Relaxed structures from a DFT study of P on N's site at the I2 stacking fault on (0001) in GaN (P63mc)

They can include metastable forms and reference structures, such as a clean host or a free molecule. Learned potentials proposed many of the starting structures, and made any amorphous part.

A guest at one site (Ga120N119P), relaxed in r2SCAN:
240
Lattice="9.551 -5.5143 0 0 11.0286 0 -1.5918 -0.9191 25.9299" pbc="T T T"
N 4.775 -2.757 1.941
N 7.96 -2.756 1.944
N 0.001 0 1.945
N 3.184 0 1.944
N 6.368 0 1.942
N 1.592 2.758 1.944
N 4.776 2.758 1.94
N 7.959 2.757 1.944
N 0 5.514 1.941
N 3.184 5.514 1.941
N 6.367 5.514 1.944
N 1.593 8.272 1.944
Ga 6.366 -3.675 2.577
Ga 1.593 -0.919 2.582
Ga 4.778 -0.92 2.58
Ga 7.96 -0.917 2.58
Ga 0 1.839 2.582
Ga 3.186 1.839 2.578
Ga 6.366 1.837 2.58
Ga 1.592 4.597 2.58
Ga 4.774 4.594 2.58
Ga 7.959 4.595 2.581
Ga 0 7.351 2.577
Ga 3.186 7.352 2.58
N 6.364 -3.674 4.525
N 1.594 -0.92 4.533
N 4.779 -0.921 4.529
N 7.96 -0.915 4.529
N 0 1.841 4.533
N 3.188 1.84 4.525
N 6.364 1.836 4.529
N 1.592 4.599 4.529
N 4.772 4.594 4.529
N 7.958 4.594 4.532
N 0 7.349 4.525
N 3.188 7.351 4.529
Ga 4.775 -2.756 5.172
Ga 7.953 -2.753 5.16
Ga 0 0 5.166
Ga 3.191 0.004 5.16
Ga 6.368 0 5.173
Ga 7.959 2.75 5.16
Ga 1.599 2.762 5.16
Ga 4.777 2.758 5.172
Ga 0 5.514 5.172
Ga 3.184 5.515 5.173
Ga 6.361 5.518 5.16
Ga 1.593 8.264 5.16
N 4.774 -2.756 7.124
N 7.947 -2.748 7.106
N 0 0 7.123
N 3.198 0.007 7.106
N 6.368 0 7.123
N 7.959 2.742 7.106
N 1.605 2.766 7.106
N 4.777 2.758 7.124
N 0 5.513 7.124
N 3.184 5.515 7.123
N 6.354 5.522 7.106
N 1.593 8.256 7.106
Ga 1.619 -0.934 7.714
Ga 0 1.869 7.714
Ga 7.933 4.58 7.714
Ga 6.367 -3.675 7.763
Ga 4.779 -0.919 7.765
Ga 7.958 -0.916 7.765
Ga 3.185 1.839 7.763
Ga 6.366 1.836 7.765
Ga 1.594 4.598 7.765
Ga 4.773 4.595 7.765
Ga 0 7.351 7.763
Ga 3.186 7.35 7.765
N 6.369 -3.677 9.719
N 1.634 -0.943 9.651
N 4.779 -0.92 9.717
N 7.959 -0.915 9.717
N 3.183 1.838 9.719
N 6.365 1.836 9.717
N 0 1.886 9.651
N 1.593 4.599 9.717
N 4.773 4.594 9.717
N 7.918 4.571 9.651
N 0 7.354 9.719
N 3.187 7.35 9.717
Ga 0 0 10.097
Ga 4.775 -2.756 10.36
Ga 7.957 -2.754 10.359
Ga 3.187 0.001 10.359
Ga 6.368 0 10.356
Ga 1.594 2.76 10.359
Ga 4.777 2.758 10.36
Ga 7.958 2.754 10.359
Ga 0 5.513 10.36
Ga 3.184 5.514 10.356
Ga 6.364 5.515 10.359
Ga 1.593 8.268 10.359
N 4.763 -2.749 12.317
N 7.916 -2.694 12.321
P 0 0 12.308
N 3.261 0.006 12.321
N 6.368 0 12.31
N 7.926 2.688 12.321
N 1.636 2.821 12.321
N 4.789 2.765 12.317
N 0 5.499 12.317
N 3.184 5.514 12.31
N 6.291 5.52 12.321
N 1.625 8.202 12.321
Ga 7.759 -4.479 13.049
Ga 3.175 -1.833 12.965
Ga 6.329 -1.807 12.968
Ga 4.822 0.937 12.968
Ga 7.952 0.87 12.968
Ga 1.793 1.035 13.049
Ga 0 3.665 12.965
Ga 3.223 3.707 12.968
Ga 6.377 3.682 12.965
Ga 1.6 6.385 12.968
Ga 4.73 6.451 12.968
Ga 0 8.959 13.049
N 3.178 -1.835 14.921
N 6.352 -1.832 14.926
N 4.789 0.93 14.926
N 7.962 0.903 14.926
N 0 3.669 14.921
N 3.2 3.682 14.926
N 6.374 3.68 14.921
N 1.59 6.417 14.926
N 4.763 6.444 14.926
N 7.916 -4.57 14.987
N 1.636 0.944 14.987
N 0 9.14 14.987
Ga 6.332 -3.655 15.609
Ga 1.591 -0.919 15.57
Ga 4.767 -0.908 15.57
Ga 7.954 -0.932 15.57
Ga 0 1.837 15.57
Ga 6.382 1.84 15.57
Ga 3.22 1.859 15.609
Ga 1.597 4.582 15.57
Ga 4.785 4.606 15.57
Ga 7.96 4.596 15.57
Ga 0 7.311 15.609
Ga 3.17 7.354 15.57
N 6.354 -3.668 17.548
N 1.591 -0.919 17.523
N 4.772 -0.914 17.522
N 7.957 -0.925 17.522
N 0 1.837 17.523
N 3.197 1.846 17.548
N 6.374 1.839 17.522
N 1.594 4.59 17.522
N 4.78 4.6 17.522
N 7.96 4.596 17.523
N 0 7.337 17.548
N 3.178 7.353 17.522
Ga 7.957 -4.594 18.159
Ga 3.181 -1.837 18.162
Ga 6.362 -1.831 18.171
Ga 1.595 0.921 18.159
Ga 4.784 0.92 18.171
Ga 7.956 0.911 18.171
Ga 0 3.673 18.162
Ga 3.189 3.683 18.171
Ga 6.37 3.678 18.162
Ga 1.595 6.426 18.171
Ga 4.767 6.435 18.171
Ga 0 9.188 18.159
N 7.959 -4.595 20.111
N 3.184 -1.838 20.112
N 6.367 -1.835 20.118
N 1.593 0.92 20.111
N 4.779 0.919 20.118
N 7.958 0.917 20.118
N 0 3.677 20.112
N 3.185 3.679 20.118
N 6.367 3.676 20.112
N 1.594 6.431 20.118
N 4.773 6.433 20.118
N 0 9.19 20.111
Ga 6.367 -3.676 20.749
Ga 1.591 -0.919 20.748
Ga 0 1.837 20.748
Ga 3.184 1.838 20.749
Ga 7.96 4.596 20.749
Ga 0 7.352 20.749
Ga 4.775 -0.919 20.754
Ga 7.96 -0.92 20.755
Ga 6.369 1.839 20.755
Ga 1.592 4.594 20.754
Ga 4.777 4.596 20.755
Ga 3.183 7.353 20.755
N 6.368 -3.676 22.699
N 1.592 -0.919 22.698
N 4.775 -0.919 22.702
N 7.96 -0.919 22.702
N 0 1.838 22.698
N 3.184 1.838 22.699
N 6.368 1.839 22.702
N 1.592 4.595 22.702
N 4.777 4.595 22.702
N 7.96 4.595 22.699
N 0 7.353 22.699
N 3.184 7.353 22.702
Ga 7.96 -4.595 23.337
Ga 3.183 -1.837 23.338
Ga 6.367 -1.839 23.338
Ga 1.592 0.919 23.336
Ga 4.776 0.92 23.338
Ga 7.96 0.919 23.338
Ga 0 3.675 23.338
Ga 3.184 3.676 23.338
Ga 6.369 3.677 23.339
Ga 1.591 6.433 23.338
Ga 4.776 6.434 23.338
Ga 0 9.191 23.337
N 7.96 -4.595 25.286
N 3.184 -1.837 25.286
N 6.367 -1.838 25.286
N 1.592 0.919 25.286
N 4.776 0.919 25.286
N 7.96 0.919 25.287
N 0.001 3.676 25.286
N 3.184 3.676 25.286
N 6.368 3.677 25.288
N 1.592 6.433 25.286
N 4.776 6.434 25.287
N 0 9.191 25.286
Ga 3.184 -3.676 25.922
Ga 6.368 -3.676 25.924
Ga -1.591 -0.919 25.925
Ga 1.592 -0.919 25.924
Ga 4.776 -0.919 25.923
Ga 0 1.838 25.924
Ga 3.184 1.838 25.922
Ga 6.368 1.838 25.924
Ga -1.591 4.595 25.922
Ga 1.592 4.595 25.923
Ga 4.776 4.595 25.924
Ga 0.001 7.353 25.924

A guest at one site (Ga120N119P), relaxed in r2SCAN:
240
Lattice="9.551 -5.5143 0 0 11.0286 0 -1.5918 -0.9191 25.9299" pbc="T T T"
Ga 4.777 -2.756 0.001
Ga 7.961 -2.757 0.001
Ga 0.002 0.001 0
Ga 3.185 0.001 0
Ga 6.367 0.001 -0.001
Ga 1.593 2.757 0
Ga 4.776 2.757 -0.001
Ga 7.959 2.757 0.001
Ga 0.002 5.514 0.001
Ga 3.185 5.514 -0.001
Ga 6.368 5.514 0.001
Ga 1.593 8.273 0.001
N 4.777 -2.756 1.949
N 7.961 -2.757 1.949
N 0.001 0.001 1.949
N 3.185 0.001 1.949
N 6.368 0 1.948
N 1.593 2.758 1.949
N 4.776 2.757 1.947
N 7.96 2.757 1.949
N 0.002 5.515 1.949
N 3.184 5.514 1.948
N 6.368 5.514 1.949
N 1.593 8.273 1.949
Ga 6.369 -3.676 2.585
Ga 1.593 -0.918 2.587
Ga 4.777 -0.918 2.587
Ga 7.96 -0.919 2.585
Ga 0.001 1.839 2.587
Ga 3.185 1.839 2.586
Ga 6.368 1.838 2.585
Ga 1.593 4.596 2.587
Ga 4.776 4.595 2.585
Ga 7.96 4.596 2.586
Ga 0.001 7.353 2.585
Ga 3.185 7.353 2.585
N 6.369 -3.676 4.533
N 1.593 -0.919 4.536
N 4.778 -0.919 4.536
N 7.96 -0.919 4.533
N 0 1.839 4.536
N 3.185 1.839 4.536
N 6.368 1.838 4.533
N 1.593 4.597 4.536
N 4.776 4.596 4.533
N 7.959 4.595 4.536
N 0.001 7.353 4.533
N 3.185 7.353 4.533
Ga 4.777 -2.759 5.171
Ga 7.958 -2.755 5.172
Ga 0 0 5.171
Ga 3.186 0 5.171
Ga 6.37 0.001 5.171
Ga 1.593 2.759 5.171
Ga 4.778 2.759 5.172
Ga 7.96 2.755 5.171
Ga -0.001 5.516 5.171
Ga 3.186 5.516 5.171
Ga 6.366 5.516 5.171
Ga 1.593 8.27 5.172
N 4.778 -2.762 7.119
N 7.957 -2.755 7.121
N -0.002 -0.001 7.12
N 3.188 -0.001 7.12
N 6.373 0.002 7.12
N 1.593 2.761 7.12
N 4.78 2.76 7.121
N 7.959 2.753 7.119
N -0.003 5.519 7.119
N 3.188 5.519 7.12
N 6.363 5.516 7.119
N 1.593 8.268 7.121
Ga 4.786 -0.924 7.748
Ga 1.593 4.607 7.748
Ga 7.95 4.59 7.748
Ga 6.369 -3.677 7.765
Ga 1.593 -0.922 7.751
Ga 7.962 -0.918 7.765
Ga -0.002 1.841 7.751
Ga 3.188 1.841 7.751
Ga 6.367 1.837 7.765
Ga 4.774 4.596 7.765
Ga 0 7.354 7.765
Ga 3.186 7.354 7.765
N 6.372 -3.68 9.717
N 1.592 -0.921 9.699
N 4.798 -0.931 9.691
N 7.966 -0.92 9.717
N -0.001 1.84 9.699
N 3.186 1.84 9.699
N 6.364 1.834 9.717
N 1.592 4.621 9.691
N 4.77 4.595 9.717
N 7.938 4.583 9.691
N -0.001 7.359 9.717
N 3.186 7.359 9.717
Ga -0.024 -0.014 10.299
Ga 3.209 -0.014 10.299
Ga 1.592 2.787 10.299
Ga 4.782 -2.758 10.355
Ga 7.963 -2.758 10.357
Ga 6.372 -0.004 10.355
Ga 4.773 2.756 10.357
Ga 7.954 2.756 10.355
Ga 0.002 5.521 10.355
Ga 3.183 5.521 10.355
Ga 6.363 5.51 10.355
Ga 1.592 8.276 10.357
N -0.04 -0.023 12.238
N 3.225 -0.023 12.238
N 1.592 2.804 12.238
N 4.781 -2.758 12.309
N 7.962 -2.758 12.315
N 6.371 -0.004 12.309
N 4.774 2.756 12.315
N 7.954 2.757 12.309
N 0.002 5.52 12.309
N 3.182 5.52 12.309
N 6.364 5.51 12.309
N 1.592 8.275 12.315
Ga 1.592 0.919 12.687
Ga 7.96 0.919 12.949
Ga 4.776 6.434 12.949
Ga 7.956 -4.596 12.953
Ga 3.187 -1.84 12.953
Ga 6.368 -1.838 12.96
Ga 4.779 0.918 12.953
Ga 0 3.68 12.953
Ga 3.185 3.68 12.953
Ga 6.367 3.676 12.96
Ga 1.592 6.434 12.96
Ga -0.002 9.189 12.953
N 7.883 -4.592 14.915
N 3.22 -1.906 14.915
N 6.356 -1.831 14.918
P 1.592 0.919 14.892
N 4.852 0.922 14.915
N 7.96 0.919 14.902
N -0.04 3.741 14.915
N 3.225 3.741 14.915
N 6.38 3.683 14.918
N 1.592 6.42 14.918
N 4.776 6.434 14.902
N -0.035 9.123 14.915
Ga 6.322 -3.662 15.564
Ga 1.592 -1.15 15.638
Ga 4.766 -0.913 15.569
Ga 7.925 -0.886 15.564
Ga 6.414 1.852 15.564
Ga -0.2 1.954 15.638
Ga 3.384 1.954 15.638
Ga 1.592 4.584 15.568
Ga 4.811 4.628 15.564
Ga 7.969 4.601 15.568
Ga -0.011 7.306 15.564
Ga 3.195 7.306 15.564
N 6.358 -3.672 17.521
N 4.772 -0.917 17.524
N 7.951 -0.912 17.521
N 6.378 1.842 17.521
N 1.592 4.59 17.524
N 4.784 4.602 17.521
N 7.964 4.598 17.524
N -0.001 7.342 17.521
N 3.186 7.342 17.521
N 1.592 -0.967 17.574
N -0.041 1.862 17.573
N 3.225 1.862 17.574
Ga 1.592 0.919 18.121
Ga 7.938 -4.599 18.186
Ga 3.199 -1.855 18.186
Ga 6.365 -1.837 18.163
Ga 4.797 0.915 18.186
Ga 7.96 0.919 18.171
Ga -0.007 3.697 18.186
Ga 3.191 3.697 18.186
Ga 6.37 3.678 18.163
Ga 1.592 6.431 18.163
Ga 4.776 6.433 18.171
Ga -0.014 9.174 18.186
N 7.952 -4.599 20.13
N 3.192 -1.843 20.13
N 6.369 -1.839 20.115
N 1.592 0.919 20.09
N 4.784 0.915 20.13
N 7.96 0.919 20.12
N 0 3.685 20.13
N 3.185 3.685 20.13
N 6.367 3.676 20.115
N 1.592 6.435 20.115
N 4.776 6.433 20.12
N -0.007 9.186 20.13
Ga 1.592 -0.916 20.744
Ga 0.003 1.837 20.744
Ga 3.182 1.837 20.744
Ga 6.365 -3.674 20.762
Ga 4.781 -0.922 20.765
Ga 7.957 -0.917 20.762
Ga 6.371 1.84 20.762
Ga 1.592 4.601 20.765
Ga 4.779 4.597 20.762
Ga 7.955 4.593 20.765
Ga 0.001 7.349 20.762
Ga 3.184 7.349 20.762
N 6.367 -3.675 22.709
N 1.593 -0.918 22.698
N 4.777 -0.92 22.711
N 7.958 -0.918 22.709
N 0.002 1.838 22.698
N 3.183 1.838 22.698
N 6.37 1.84 22.709
N 1.593 4.597 22.711
N 4.778 4.596 22.709
N 7.959 4.595 22.711
N 0.001 7.351 22.709
N 3.184 7.351 22.709
Ga 7.962 -4.594 23.342
Ga 3.183 -1.837 23.341
Ga 6.368 -1.838 23.349
Ga 1.593 0.919 23.339
Ga 4.775 0.921 23.341
Ga 7.96 0.919 23.347
Ga 0 3.674 23.341
Ga 3.185 3.675 23.341
Ga 6.369 3.677 23.349
Ga 1.593 6.433 23.349
Ga 4.776 6.434 23.347
Ga 0.003 9.191 23.342
N 7.961 -4.594 25.291
N 3.184 -1.837 25.291
N 6.368 -1.838 25.296
N 1.593 0.919 25.289
N 4.776 0.92 25.291
N 7.96 0.919 25.295
N 0.001 3.676 25.291
N 3.185 3.676 25.291
N 6.368 3.677 25.296
N 1.593 6.434 25.296
N 4.777 6.434 25.295
N 0.002 9.191 25.291

A guest at one site (Ga120N119P), relaxed in r2SCAN:
240
Lattice="9.551 -5.5143 0 0 11.0286 0 -1.5918 -0.9191 25.9299" pbc="T T T"
N 4.776 -2.762 1.936
N 7.956 -2.755 1.936
N -0.002 -0.003 1.931
N 3.185 -0.004 1.939
N 6.372 -0.003 1.931
N 1.59 2.758 1.939
N 4.779 2.758 1.938
N 7.964 2.759 1.936
N -0.003 5.516 1.936
N 3.185 5.517 1.931
N 6.372 5.516 1.936
N 1.593 8.266 1.936
Ga 6.368 -3.677 2.58
Ga 1.586 -0.924 2.567
Ga 4.783 -0.924 2.567
Ga 7.96 -0.92 2.58
Ga -0.006 1.834 2.567
Ga 3.185 1.837 2.57
Ga 6.376 1.834 2.567
Ga 1.592 4.603 2.567
Ga 4.777 4.603 2.567
Ga 7.96 4.595 2.58
Ga 0.001 7.352 2.58
Ga 3.185 7.351 2.58
N 6.368 -3.677 4.53
N 1.579 -0.929 4.512
N 4.789 -0.929 4.512
N 7.959 -0.919 4.532
N -0.014 1.831 4.512
N 3.184 1.838 4.523
N 6.383 1.831 4.512
N 1.591 4.611 4.512
N 4.778 4.611 4.512
N 7.961 4.595 4.532
N 0.001 7.352 4.53
N 3.184 7.351 4.532
Ga 3.184 -0.029 5.116
Ga 1.568 2.771 5.116
Ga 4.801 2.771 5.116
Ga 4.777 -2.761 5.172
Ga 7.956 -2.756 5.172
Ga 0.003 0.001 5.173
Ga 6.366 0.001 5.173
Ga 7.963 2.758 5.172
Ga -0.002 5.516 5.172
Ga 3.184 5.512 5.173
Ga 6.371 5.516 5.172
Ga 1.592 8.267 5.172
N 3.184 -0.045 7.05
N 4.814 2.779 7.05
N 4.774 -2.765 7.123
N 7.954 -2.752 7.123
N 0.011 0.006 7.131
N 6.357 0.006 7.131
N 1.553 2.779 7.05
N 7.965 2.762 7.123
N -0.007 5.516 7.123
N 3.184 5.502 7.131
N 6.375 5.516 7.123
N 1.594 8.264 7.123
Ga 3.184 1.838 7.509
Ga 6.367 -3.676 7.765
Ga 1.601 -0.926 7.767
Ga 4.766 -0.926 7.767
Ga 7.951 -0.915 7.768
Ga -0.001 1.849 7.767
Ga 6.369 1.849 7.767
Ga 1.582 4.59 7.767
Ga 4.786 4.59 7.767
Ga 7.967 4.6 7.768
Ga 3.184 7.343 7.768
Ga 0 7.352 7.764
N 6.367 -3.676 9.717
N 1.565 -0.991 9.727
N 4.802 -0.991 9.727
N 7.941 -0.909 9.724
P 3.184 1.838 9.724
N -0.075 1.851 9.727
N 6.442 1.851 9.727
N 7.977 4.606 9.724
N 1.543 4.654 9.727
N 4.824 4.654 9.727
N 3.183 7.331 9.724
N 0 7.352 9.717
Ga 4.781 -2.809 10.372
Ga 7.912 -2.736 10.372
Ga 0.016 0.009 10.363
Ga 6.351 0.009 10.363
Ga 8.006 2.778 10.372
Ga -0.042 5.544 10.372
Ga 3.183 5.496 10.363
Ga 6.409 5.544 10.372
Ga 1.586 8.22 10.372
Ga 3.183 -0.232 10.464
Ga 1.391 2.873 10.464
Ga 4.976 2.873 10.464
N 4.772 -2.775 12.331
N 7.945 -2.746 12.331
N 0.009 0.005 12.321
N 6.358 0.005 12.321
N 7.972 2.768 12.331
N -0.017 5.52 12.331
N 3.183 5.504 12.321
N 6.384 5.52 12.331
N 1.595 8.254 12.331
N 3.183 -0.051 12.399
N 1.547 2.782 12.399
N 4.819 2.782 12.399
Ga 7.97 -4.585 12.97
Ga 3.183 -1.883 13.016
Ga 6.352 -1.834 12.97
Ga 1.592 0.919 12.979
Ga 4.775 0.919 12.979
Ga 7.948 0.93 12.97
Ga -0.039 3.698 13.016
Ga 3.183 3.676 12.979
Ga 6.405 3.698 13.016
Ga 1.588 6.418 12.97
Ga 4.779 6.418 12.97
Ga 0.015 9.194 12.97
N 7.964 -4.592 14.924
N 6.361 -1.836 14.925
N 1.591 0.918 14.934
N 4.776 0.918 14.934
N 7.954 0.923 14.925
N 3.184 3.676 14.934
N 1.591 6.426 14.924
N 4.777 6.426 14.925
N 0.006 9.192 14.924
N 3.184 -1.857 14.955
N -0.016 3.684 14.955
N 6.383 3.684 14.955
Ga 6.367 -3.677 15.565
Ga 1.594 -0.92 15.575
Ga 4.773 -0.92 15.575
Ga 7.945 -0.912 15.58
Ga 0.001 1.84 15.575
Ga 3.184 1.837 15.573
Ga 6.366 1.84 15.575
Ga 1.59 4.592 15.575
Ga 4.777 4.592 15.575
Ga 7.973 4.603 15.58
Ga 3.184 7.336 15.58
Ga 0 7.352 15.565
N 6.368 -3.677 17.516
N 1.593 -0.92 17.523
N 4.775 -0.92 17.523
N 7.954 -0.917 17.526
N 0.001 1.838 17.523
N 3.184 1.837 17.522
N 6.367 1.838 17.523
N 1.592 4.594 17.523
N 4.776 4.594 17.523
N 7.965 4.597 17.526
N 3.184 7.346 17.526
N 0 7.351 17.516
Ga 7.96 -4.594 18.161
Ga 3.184 -1.842 18.158
Ga 6.365 -1.84 18.161
Ga 1.592 0.918 18.16
Ga 4.776 0.918 18.16
Ga 7.959 0.921 18.16
Ga -0.002 3.676 18.158
Ga 3.184 3.675 18.16
Ga 6.37 3.676 18.158
Ga 1.59 6.431 18.161
Ga 4.778 6.431 18.16
Ga 0.003 9.189 18.161
N 7.96 -4.595 20.109
N 3.184 -1.84 20.107
N 6.367 -1.84 20.109
N 1.593 0.918 20.109
N 4.776 0.918 20.108
N 7.96 0.919 20.108
N 0 3.675 20.107
N 3.184 3.675 20.108
N 6.369 3.675 20.107
N 1.592 6.432 20.109
N 4.777 6.432 20.108
N 0.002 9.189 20.109
Ga 6.368 -3.678 20.747
Ga 1.593 -0.92 20.746
Ga 4.776 -0.92 20.745
Ga 7.96 -0.92 20.744
Ga 0.001 1.837 20.746
Ga 3.184 1.837 20.746
Ga 6.368 1.837 20.745
Ga 1.592 4.593 20.745
Ga 4.777 4.594 20.745
Ga 7.961 4.594 20.745
Ga 0.001 7.351 20.747
Ga 3.185 7.351 20.744
N 6.369 -3.678 22.694
N 1.593 -0.92 22.695
N 4.776 -0.92 22.694
N 7.96 -0.92 22.693
N 0.001 1.837 22.695
N 3.185 1.837 22.695
N 6.368 1.837 22.693
N 1.593 4.594 22.694
N 4.777 4.594 22.693
N 7.961 4.594 22.694
N 0.001 7.351 22.694
N 3.185 7.351 22.693
Ga 7.96 -4.596 23.332
Ga 3.185 -1.84 23.332
Ga 6.369 -1.839 23.33
Ga 1.593 0.918 23.333
Ga 4.777 0.918 23.331
Ga 7.96 0.918 23.331
Ga 0.001 3.675 23.332
Ga 3.185 3.675 23.331
Ga 6.368 3.675 23.33
Ga 1.593 6.432 23.33
Ga 4.777 6.432 23.331
Ga 0.001 9.189 23.332
N 7.96 -4.596 25.281
N 3.185 -1.84 25.281
N 6.369 -1.839 25.277
N 1.593 0.918 25.282
N 4.778 0.919 25.28
N 7.96 0.918 25.279
N 0 3.676 25.281
N 3.186 3.676 25.28
N 6.368 3.675 25.277
N 1.593 6.433 25.277
N 4.777 6.432 25.279
N 0.001 9.189 25.281
Ga 6.367 -3.676 25.917
Ga 1.593 -0.921 25.918
Ga 4.778 -0.921 25.914
Ga 7.958 -0.919 25.917
Ga 0 1.838 25.918
Ga 3.186 1.838 25.918
Ga 6.37 1.838 25.917
Ga 1.593 4.596 25.914
Ga 4.779 4.595 25.917
Ga 7.959 4.593 25.914
Ga 0.001 7.349 25.917
Ga 3.185 7.349 25.917
